Relaxed point defects in TiNi2Pt (Cmcm)

Each is one defect in a periodic cell, named by the atoms that it adds and removes. Nearby atoms may have rearranged, and its site needn't be the most stable one. Unless it was free, the lattice is the bulk crystal's, which may come from another functional.

One Ni vacancy (Ni31Pt16Ti16), relaxed in r2SCAN:
63
Lattice="5.2779 0 8.4964 -5.2779 0 8.4964 -5.2779 -9.0393 0" pbc="T T T"
Ni -6.592 -8.326 3.183
Ni -3.954 -8.317 3.177
Pt -5.259 -5.995 3.164
Ti -2.666 -5.965 3.151
Ni -3.952 -3.805 3.21
Ni -1.349 -3.824 3.162
Pt -2.635 -1.491 3.181
Ti 0.003 -1.449 3.183
Ti -5.274 -7.58 5.294
Pt -2.633 -7.544 5.302
Ni -3.954 -5.228 5.305
Ni -1.337 -5.223 5.301
Ti -2.646 -3.063 5.314
Pt -0.013 -3.034 5.292
Ni -1.316 -0.705 5.309
Ni 1.319 -0.707 5.309
Ni -9.232 -8.317 7.443
Ni -6.588 -8.329 7.435
Ni -3.957 -8.334 7.43
Ni -1.314 -8.326 7.438
Pt -5.282 -6.006 7.423
Ti -2.643 -5.974 7.436
Ni -3.957 -3.81 7.437
Ni -1.307 -3.815 7.443
Ni 1.326 -3.805 7.41
Pt -2.634 -1.483 7.437
Ti 0.006 -1.472 7.439
Pt 2.643 -1.491 7.439
Ti -5.275 -1.449 7.437
Ti -7.944 -5.965 7.469
Pt 0.019 -5.995 7.456
Ni -6.627 -3.824 7.458
Pt -7.905 -7.561 9.558
Ti -5.267 -7.591 9.558
Pt -2.635 -7.563 9.558
Ti 0.018 -7.541 9.558
Ni -6.551 -5.246 9.558
Ni -3.961 -5.236 9.558
Ni -1.348 -5.234 9.558
Ti -2.643 -3.074 9.558
Pt 0.029 -3.107 9.558
Ti 2.599 -3.12 9.558
Pt -5.284 -3.031 9.558
Ni -3.964 -0.706 9.558
Ni -1.299 -0.728 9.558
Ni 1.322 -0.731 9.558
Ni 3.964 -0.711 9.558
Ni -6.588 -8.329 11.682
Ni -3.957 -8.334 11.686
Pt -5.282 -6.006 11.694
Ti -2.643 -5.974 11.681
Ni -3.957 -3.81 11.68
Ni -1.307 -3.815 11.674
Pt -2.634 -1.483 11.68
Ti 0.006 -1.472 11.678
Ti -5.274 -7.58 13.823
Pt -2.633 -7.544 13.815
Ni -3.954 -5.228 13.812
Ni -1.337 -5.223 13.816
Ti -2.646 -3.063 13.803
Pt -0.013 -3.034 13.825
Ni -1.316 -0.705 13.808
Ni 1.319 -0.707 13.808
